Relaxed structures: P63/mmc RhTe(10-10) on I-42d AgAlTe2(101)

6 cells of RhTe(10-10) on 3 of AgAlTe2(101), with [1-210] along [1-3-1]; the film is strained by −2.3% and −3.3% in the plane and +3.4% along its normal. The learned potential PET-MAD placed the film on the substrate, for up to three pairs of terminations. DFT then relaxed up to 6 Å on each side of the interface, with the rest of the substrate held and the rest of the film rigid, and the same atoms of each slab alone.

The interface (24 Ag, 24 Al, 48 Rh and 96 Te atoms), relaxed in r2SCAN+rVV10:
192
Lattice="9.5066 6.7986 0 -9.5066 6.7986 0 0 0 50.4" pbc="T T F"
Te -7.851 7.977 7.304
Te -1.513 7.977 7.304
Te 4.825 7.977 7.304
Te -4.704 5.383 8.262
Te 1.634 5.383 8.262
Te -1.535 12.182 8.262
Al -3.585 3.091 8.556
Al 2.753 3.091 8.556
Al -0.416 9.89 8.556
Al 0.004 0.51 9.18
Al -3.165 7.308 9.18
Al 3.173 7.308 9.18
Te -1.454 2.64 9.91
Te -4.623 9.439 9.91
Te 1.715 9.439 9.91
Ag -6.191 4.862 10.558
Ag 0.147 4.862 10.558
Ag 6.484 4.862 10.558
Te -8.073 6.777 11.33
Te -1.735 6.777 11.33
Te 4.602 6.777 11.33
Ag -6.358 8.859 12.009
Ag -0.02 8.859 12.009
Ag 6.318 8.859 12.009
Te -4.753 4.203 12.851
Te 1.584 4.203 12.851
Te -1.584 11.002 12.851
Al -3.169 6.212 13.439
Al 3.169 6.212 13.439
Al 0 13.011 13.439
Te -1.456 1.482 14.14
Te -4.625 8.281 14.14
Te 1.713 8.281 14.14
Al 0 3.551 14.84
Al -3.169 10.35 14.84
Al 3.169 10.35 14.84
Te -1.584 5.56 15.428
Te 4.753 5.56 15.428
Te 1.584 12.359 15.428
Ag -6.338 7.689 16.242
Ag 0 7.689 16.242
Ag 6.338 7.689 16.242
Te 1.456 2.959 16.943
Te -1.713 9.758 16.943
Te 4.625 9.758 16.943
Ag -3.169 5.028 17.644
Ag 3.169 5.028 17.644
Ag 0 11.827 17.644
Te -4.753 7.157 18.459
Te 1.584 7.157 18.459
Te 7.922 7.157 18.459
Al 0 2.368 19.046
Al -3.169 9.166 19.046
Al 3.169 9.166 19.046
Te -1.456 4.436 19.747
Te 4.882 4.436 19.747
Te 1.713 11.235 19.747
Al -6.338 6.505 20.448
Al 0 6.505 20.448
Al 6.338 6.505 20.448
Te 1.584 1.716 21.035
Te -1.584 8.514 21.035
Te 4.753 8.514 21.035
Ag -3.169 3.845 21.849
Ag 3.169 3.845 21.849
Ag 0 10.643 21.849
Te -4.882 5.913 22.55
Te 1.456 5.913 22.55
Te 7.794 5.913 22.55
Ag 0 1.184 23.251
Ag -3.169 7.982 23.251
Ag 3.169 7.982 23.251
Te 1.666 10.186 23.916
Te -1.578 3.314 24.069
Te -4.843 10.046 24.187
Al 0.016 5.291 24.641
Al -6.358 5.421 24.65
Al 6.338 5.233 24.663
Te -1.358 7.436 25.293
Te 5.045 7.429 25.305
Te -7.944 7.366 25.477
Al 0.044 9.569 25.856
Al -3.159 2.784 26.113
Al 3.127 2.581 26.282
Te -4.698 4.835 26.553
Te 1.561 4.697 26.674
Te -1.646 11.371 26.712
Ag 2.908 7.012 26.915
Ag -3.062 7.033 27.342
Ag -0.423 0.303 27.539
Te 1.974 9.483 27.549
Te -1.785 2.699 28.35
Te -5.373 8.188 28.444
Ag -2.775 9.698 28.791
Ag -7.814 5.782 28.918
Ag 0.061 4.959 28.991
Te 1.047 1.994 29.95
Te 3.992 4.67 29.872
Te 7.236 6.42 29.98
Te -2.231 6.589 29.989
Te -5.423 4.277 30.068
Te 0.902 8.857 30.128
Rh -5.992 9.05 30.905
Rh -1.563 1.998 31.073
Rh 0.132 13.412 31.132
Rh 1.688 4.283 31.233
Rh -1.503 8.873 31.23
Rh -3.24 11.069 31.224
Rh -4.653 6.587 31.345
Rh 0.08 6.551 31.291
Rh 4.931 6.661 31.322
Rh -3.069 4.345 31.364
Rh 3.268 8.868 31.383
Rh 1.731 11.15 31.367
Te -7.019 6.651 32.342
Te -0.731 11.147 32.331
Te -0.662 4.266 32.363
Te 2.483 6.568 32.382
Te -3.803 8.795 32.395
Te 5.655 8.915 32.397
Te -0.7 0.959 33.433
Te 2.557 3.143 33.442
Te 5.661 5.455 33.526
Te -0.66 7.718 33.54
Te -3.846 5.463 33.572
Te 2.476 10.017 33.589
Rh 0.147 3.19 34.69
Rh -1.463 5.444 34.746
Rh 3.28 5.421 34.691
Rh -7.8 7.72 34.654
Rh 6.463 7.74 34.693
Rh -4.61 9.969 34.695
Rh -1.465 12.272 34.688
Rh -6.217 5.462 34.766
Rh -3.033 7.702 34.776
Rh 1.713 7.727 34.771
Rh 0.11 9.994 34.752
Rh 4.868 10.006 34.771
Te -2.252 3.19 35.953
Te 0.917 5.456 35.953
Te -5.421 7.722 35.953
Te 4.086 7.722 35.953
Te -2.252 9.988 35.953
Te 0.917 12.255 35.953
Te 0.916 2.055 37.071
Te -5.421 4.322 37.071
Te 4.085 4.322 37.071
Te -2.252 6.588 37.071
Te 7.254 6.588 37.071
Te 0.916 8.854 37.071
Rh -1.46 2.053 38.315
Rh -3.047 4.324 38.317
Rh 1.709 4.319 38.315
Rh -4.628 6.586 38.315
Rh 0.122 6.59 38.317
Rh 4.878 6.586 38.315
Rh -6.215 8.856 38.317
Rh -1.46 8.852 38.315
Rh 3.291 8.856 38.317
Rh -3.047 11.122 38.317
Rh 1.709 11.118 38.315
Rh 0.122 13.388 38.317
Te -0.668 4.323 39.502
Te -7.006 6.589 39.502
Te 2.501 6.589 39.502
Te -3.837 8.855 39.502
Te 5.67 8.855 39.502
Te -0.668 11.122 39.502
Te -0.669 0.921 40.698
Te 2.5 3.187 40.698
Te -3.838 5.453 40.698
Te 5.669 5.453 40.698
Te -0.669 7.72 40.698
Te 2.5 9.986 40.698
Rh 0.096 3.213 41.758
Rh -1.438 5.424 41.762
Rh -6.242 5.48 41.758
Rh 3.265 5.48 41.758
Rh -7.776 7.69 41.762
Rh -3.073 7.746 41.758
Rh 1.73 7.69 41.762
Rh 6.434 7.746 41.758
Rh -4.607 9.957 41.762
Rh 0.096 10.012 41.758
Rh 4.899 9.957 41.762
Rh -1.438 12.223 41.762
Te -2.254 3.185 43.082
Te 0.915 5.451 43.082
Te -5.423 7.718 43.082
Te 4.084 7.718 43.082
Te -2.254 9.984 43.082
Te 0.915 12.25 43.082

The strained slab of P63/mmc RhTe(10-10) alone (48 Rh and 48 Te atoms), relaxed in r2SCAN+rVV10:
96
Lattice="9.5066 6.7986 0 -9.5066 6.7986 0 0 0 26.88" pbc="T T F"
Te 0.923 2.06 6.941
Te -5.415 4.327 6.941
Te 4.092 4.327 6.941
Te -2.246 6.593 6.941
Te 7.26 6.593 6.941
Te 0.923 8.859 6.941
Rh -1.439 2.048 8.23
Rh -3.053 4.339 8.23
Rh 1.73 4.314 8.23
Rh -4.608 6.58 8.23
Rh 0.116 6.605 8.23
Rh 4.898 6.58 8.23
Rh -1.439 8.846 8.23
Rh -6.222 8.871 8.23
Rh 3.285 8.871 8.23
Rh -3.053 11.138 8.23
Rh 1.73 11.113 8.23
Rh 0.116 13.404 8.23
Te -0.662 4.327 9.286
Te -6.999 6.593 9.286
Te 2.507 6.593 9.286
Te -3.831 8.859 9.286
Te 5.676 8.859 9.286
Te -0.662 11.125 9.286
Te -0.662 0.928 10.463
Te 2.507 3.194 10.463
Te -3.831 5.46 10.463
Te 5.676 5.46 10.463
Te -0.662 7.726 10.463
Te 2.507 9.992 10.463
Rh 0.133 3.192 11.659
Rh -6.205 5.458 11.659
Rh -1.456 5.462 11.657
Rh 3.302 5.458 11.659
Rh -7.794 7.728 11.657
Rh -3.036 7.724 11.659
Rh 1.713 7.728 11.657
Rh 6.471 7.724 11.659
Rh -4.625 9.995 11.657
Rh 0.133 9.99 11.659
Rh 4.881 9.995 11.657
Rh -1.456 12.261 11.657
Te -2.246 3.194 12.878
Te 0.923 5.46 12.878
Te -5.415 7.727 12.878
Te 4.091 7.727 12.878
Te -2.246 9.993 12.878
Te 0.923 12.259 12.878
Te 0.922 2.06 13.995
Te -5.416 4.326 13.995
Te 4.091 4.326 13.995
Te -2.247 6.592 13.995
Te 7.26 6.592 13.995
Te 0.922 8.858 13.995
Rh -1.454 2.058 15.24
Rh -3.041 4.328 15.242
Rh 1.715 4.324 15.24
Rh -4.623 6.59 15.24
Rh 0.128 6.594 15.242
Rh 4.884 6.59 15.24
Rh -6.21 8.86 15.242
Rh -1.454 8.856 15.24
Rh 3.297 8.86 15.242
Rh -3.041 11.126 15.242
Rh 1.715 11.122 15.24
Rh 0.128 13.393 15.242
Te -0.662 4.327 16.427
Te -7 6.594 16.427
Te 2.506 6.594 16.427
Te -3.831 8.86 16.427
Te 5.675 8.86 16.427
Te -0.662 11.126 16.427
Te -0.663 0.925 17.623
Te 2.505 3.192 17.623
Te -3.832 5.458 17.623
Te 5.674 5.458 17.623
Te -0.663 7.724 17.623
Te 2.505 9.99 17.623
Rh 0.102 3.218 18.683
Rh -1.433 5.428 18.687
Rh -6.236 5.484 18.683
Rh 3.27 5.484 18.683
Rh -7.771 7.695 18.687
Rh 1.736 7.695 18.687
Rh -3.067 7.75 18.683
Rh 6.439 7.75 18.683
Rh -4.602 9.961 18.687
Rh 0.102 10.016 18.683
Rh 4.905 9.961 18.687
Rh -1.433 12.227 18.687
Te -2.248 3.189 20.006
Te 0.921 5.456 20.006
Te -5.417 7.722 20.006
Te 4.09 7.722 20.006
Te -2.248 9.988 20.006
Te 0.921 12.254 20.006

The interface (24 Ag, 24 Al, 48 Rh and 96 Te atoms), relaxed in r2SCAN+rVV10:
192
Lattice="9.5066 6.7986 0 -9.5066 6.7986 0 0 0 50.4" pbc="T T F"
Te -2.223 3.923 6.926
Te 4.115 3.923 6.926
Te 0.946 10.721 6.926
Ag -0.236 2.425 7.744
Ag -3.405 9.223 7.744
Ag 2.933 9.223 7.744
Ag -6.717 5.281 8.397
Ag -0.379 5.281 8.397
Ag 5.958 5.281 8.397
Te -7.758 7.901 8.856
Te -1.42 7.901 8.856
Te 4.918 7.901 8.856
Al -3.079 3.264 9.274
Al 3.259 3.264 9.274
Al 0.09 10.063 9.274
Te -4.579 5.293 10.096
Te 1.759 5.293 10.096
Te -1.41 12.092 10.096
Al 0.016 0.611 10.775
Al -3.153 7.41 10.775
Al 3.185 7.41 10.775
Te -1.575 2.606 11.346
Te -4.743 9.405 11.346
Te 1.594 9.405 11.346
Ag -6.338 4.735 12.178
Ag 0 4.735 12.178
Ag 6.338 4.735 12.178
Te -8.051 6.804 12.879
Te -1.713 6.804 12.879
Te 4.625 6.804 12.879
Ag -6.338 8.873 13.58
Ag 0 8.873 13.58
Ag 6.338 8.873 13.58
Te -4.753 4.203 14.394
Te 1.584 4.203 14.394
Te -1.584 11.002 14.394
Al -3.169 6.212 14.982
Al 3.169 6.212 14.982
Al 0 13.011 14.982
Te -1.456 1.482 15.682
Te -4.625 8.281 15.682
Te 1.713 8.281 15.682
Al 0 3.551 16.383
Al -3.169 10.35 16.383
Al 3.169 10.35 16.383
Te -1.584 5.56 16.971
Te 4.753 5.56 16.971
Te 1.584 12.359 16.971
Ag -6.338 7.689 17.785
Ag 0 7.689 17.785
Ag 6.338 7.689 17.785
Te 1.456 2.959 18.486
Te -1.713 9.758 18.486
Te 4.625 9.758 18.486
Ag -3.169 5.028 19.187
Ag 3.169 5.028 19.187
Ag 0 11.827 19.187
Te -4.753 7.157 20.002
Te 1.584 7.157 20.002
Te 7.922 7.157 20.002
Al 0 2.368 20.589
Al -3.169 9.166 20.589
Al 3.169 9.166 20.589
Te -1.456 4.436 21.29
Te 4.882 4.436 21.29
Te 1.713 11.235 21.29
Al -6.338 6.505 21.991
Al 0 6.505 21.991
Al 6.338 6.505 21.991
Te 1.584 1.716 22.578
Te -1.584 8.514 22.578
Te 4.753 8.514 22.578
Ag -0.032 10.693 23.42
Ag -3.084 3.792 23.483
Ag 3.204 3.811 23.467
Te 1.446 5.913 24.043
Te -4.866 5.892 24.067
Te 7.769 5.988 24.146
Ag 3.105 8.033 24.762
Ag 0.175 1.14 24.92
Ag -2.835 7.644 24.918
Te -4.461 9.929 25.406
Te -1.5 3.236 25.717
Te 1.525 10.153 25.694
Al -6.288 5.307 26.189
Al -0.041 5.411 26.155
Al 6.183 5.412 26.196
Al 2.811 2.668 26.534
Te 4.657 7.383 26.97
Te -7.809 7.255 27.153
Te -1.36 7.402 27.236
Al -3.262 2.551 27.587
Te 2.012 4.812 27.625
Al -0.204 9.787 27.63
Te -4.429 4.837 27.947
Te -1.891 11.685 28.312
Te 6.81 8.542 30.228
Te 0.671 10.401 30.245
Te 0.462 3.909 30.386
Te -5.927 6.244 30.448
Te 3.6 6.192 30.392
Te -2.741 8.355 30.396
Rh -1.833 10.701 31.453
Rh -0.331 1.653 31.607
Rh -1.906 3.924 31.625
Rh -8.265 6.11 31.646
Rh 5.978 6.173 31.602
Rh -0.353 8.37 31.625
Rh 4.43 8.428 31.606
Rh 2.85 3.898 31.674
Rh 1.278 6.138 31.674
Rh -3.56 6.176 31.723
Rh -5.059 8.453 31.674
Rh 2.874 10.713 31.657
Te 2.016 1.593 32.691
Te -4.291 3.888 32.732
Te 5.279 3.936 32.667
Te -1.138 6.152 32.743
Te 8.361 6.175 32.667
Te 2.068 8.419 32.717
Te -1.135 9.615 33.805
Te -1.121 2.765 33.858
Te 2.061 5.022 33.892
Te -4.312 7.336 33.917
Te 5.216 7.299 33.852
Te 2.037 11.837 33.88
Rh -3.499 2.77 35.074
Rh 1.24 2.776 35.079
Rh -0.321 5.049 35.097
Rh -5.087 5.054 35.089
Rh 4.428 5.055 35.077
Rh -6.69 7.306 35.08
Rh -1.932 7.319 35.083
Rh 2.831 7.308 35.084
Rh 7.579 7.308 35.062
Rh -3.481 9.605 35.05
Rh 1.24 9.579 35.068
Rh -0.343 11.841 35.055
Te 0.456 0.516 36.292
Te 3.625 2.783 36.292
Te -2.713 5.049 36.292
Te 6.794 5.049 36.292
Te 0.456 7.315 36.292
Te 3.625 9.581 36.292
Te 0.455 3.914 37.41
Te -5.883 6.181 37.41
Te 3.624 6.181 37.41
Te -2.714 8.447 37.41
Te 6.793 8.447 37.41
Te 0.455 10.713 37.41
Rh -0.339 1.65 38.656
Rh -1.921 3.912 38.654
Rh 2.83 3.916 38.656
Rh -8.259 6.178 38.654
Rh -3.508 6.182 38.656
Rh 1.248 6.178 38.654
Rh 5.999 6.182 38.656
Rh -5.09 8.444 38.654
Rh -0.339 8.449 38.656
Rh 4.417 8.444 38.654
Rh -1.921 10.711 38.654
Rh 2.83 10.715 38.656
Te 2.04 1.65 39.841
Te -4.298 3.916 39.841
Te 5.208 3.916 39.841
Te -1.129 6.182 39.841
Te 8.377 6.182 39.841
Te 2.04 8.448 39.841
Te -1.13 2.78 41.037
Te 2.038 5.046 41.037
Te -4.299 7.312 41.037
Te 5.207 7.312 41.037
Te -1.13 9.579 41.037
Te 2.038 11.845 41.037
Rh -3.534 2.806 42.097
Rh 1.269 2.751 42.101
Rh -5.069 5.017 42.101
Rh 4.438 5.017 42.101
Rh -0.365 5.072 42.097
Rh -6.703 7.338 42.097
Rh -1.9 7.283 42.101
Rh 2.804 7.338 42.097
Rh 7.607 7.283 42.101
Rh 1.269 9.549 42.101
Rh -3.534 9.605 42.097
Rh -0.365 11.871 42.097
Te 0.454 0.512 43.421
Te 3.623 2.778 43.421
Te -2.715 5.044 43.421
Te 6.792 5.044 43.421
Te 0.454 7.31 43.421
Te 3.623 9.576 43.421
